Relaxed crystal structures

Sc6MoO12 (R-3), relaxed in HSE06:
{"group": "R-3", "cell": {"a": 9.216, "c": 8.718}, "sites": [["Sc", "18f", 0.0332, 0.2497, 0.6393], ["Mo", "3a", 0, 0, 0], ["O", "18f", 0.0237, 0.1833, 0.8802], ["O", "18f", 0.0241, 0.2174, 0.395]]}

TlScO2 (R-3m), relaxed in HSE06:
{"group": "R-3m", "cell": {"a": 3.235, "c": 19.321}, "sites": [["Tl", "3a", 0, 0, 0], ["Sc", "3b", 0, 0, 0.5], ["O", "6c", 0, 0, 0.2211]]}

TlSc3O5 (Pnma), relaxed in HSE06:
{"group": "Pnma", "cell": {"a": 17.268, "b": 3.161, "c": 9.399}, "sites": [["Tl", "4c", 0.1088, 0.25, 0.0762], ["Sc", "4c", 0.4493, 0.25, 0.1145], ["Sc", "4c", 0.6802, 0.25, 0.0794], ["Sc", "4c", 0.1894, 0.25, 0.7591], ["O", "4c", 0.3207, 0.25, 0.0917], ["O", "4c", 0.5619, 0.25, 0.046], ["O", "4c", 0.8023, 0.25, 0.1003], ["O", "4c", 0.07, 0.25, 0.7467], ["O", "4c", 0.3116, 0.25, 0.7818]]}

CuSc5O8 (C2), relaxed in HSE06:
{"group": "I2", "cell": {"a": 10.014, "b": 9.879, "c": 9.902, "beta": 90.97}, "sites": [["Cu", "4c", 0.1118, 0.022, 0.955], ["Cu", "2a", 0, 0.806, 0], ["Sc", "4c", 0.0024, 0.258, 0.2478], ["Sc", "4c", 0.0008, 0.7589, 0.26], ["Sc", "2b", 0.5, 0.5447, 0], ["Sc", "2b", 0.5, 0.044, 0], ["Sc", "2a", 0, 0.4716, 0], ["Sc", "4c", 0.7481, 0.2613, 0.9645], ["Sc", "4c", 0.7386, 0.7579, 0.0383], ["Sc", "4c", 0.7061, 0.009, 0.2558], ["Sc", "4c", 0.7852, 0.0075, 0.7513], ["O", "4c", 0.1324, 0.4016, 0.1543], ["O", "4c", 0.1302, 0.6156, 0.3481], ["O", "4c", 0.8672, 0.1188, 0.3456], ["O", "4c", 0.1479, 0.89, 0.8233], ["O", "4c", 0.1353, 0.16, 0.3823], ["O", "4c", 0.1511, 0.8392, 0.1278], ["O", "4c", 0.864, 0.3543, 0.1154], ["O", "4c", 0.1379, 0.6634, 0.618], ["O", "4c", 0.9107, 0.3896, 0.3875], ["O", "4c", 0.904, 0.6289, 0.1058], ["O", "4c", 0.1049, 0.1332, 0.1099], ["O", "4c", 0.9033, 0.8912, 0.6069]]}

CuSc5O8 (F-43m), relaxed in HSE06:
{"group": "F-43m", "cell": {"a": 8.824}, "sites": [["Cu", "4a", 0, 0, 0], ["Sc", "4c", 0.25, 0.25, 0.25], ["Sc", "16e", 0.6279, 0.6279, 0.6279], ["O", "16e", 0.3828, 0.3828, 0.3828], ["O", "16e", 0.8608, 0.8608, 0.8608]]}

HgScO2 (P2/m), relaxed in HSE06:
{"group": "P2/m", "cell": {"a": 5.47, "b": 3.236, "c": 8.92, "beta": 115.46}, "sites": [["Sc", "1a", 0, 0, 0], ["Sc", "1e", 0.5, 0.5, 0], ["O", "2m", 0.4119, 0, 0.1221], ["O", "2n", 0.9413, 0.5, 0.1372], ["Hg", "2n", 0.3009, 0.5, 0.3563]]}

HgScO2 (C2/m), relaxed in HSE06:
{"group": "C2/m", "cell": {"a": 20.302, "b": 3.261, "c": 4.012, "beta": 101.28}, "sites": [["Hg", "4i", 0.0547, 0, 0.8844], ["Sc", "4i", 0.7019, 0, 0.7023], ["O", "4i", 0.1337, 0, 0.6441], ["O", "4i", 0.7276, 0, 0.229]]}
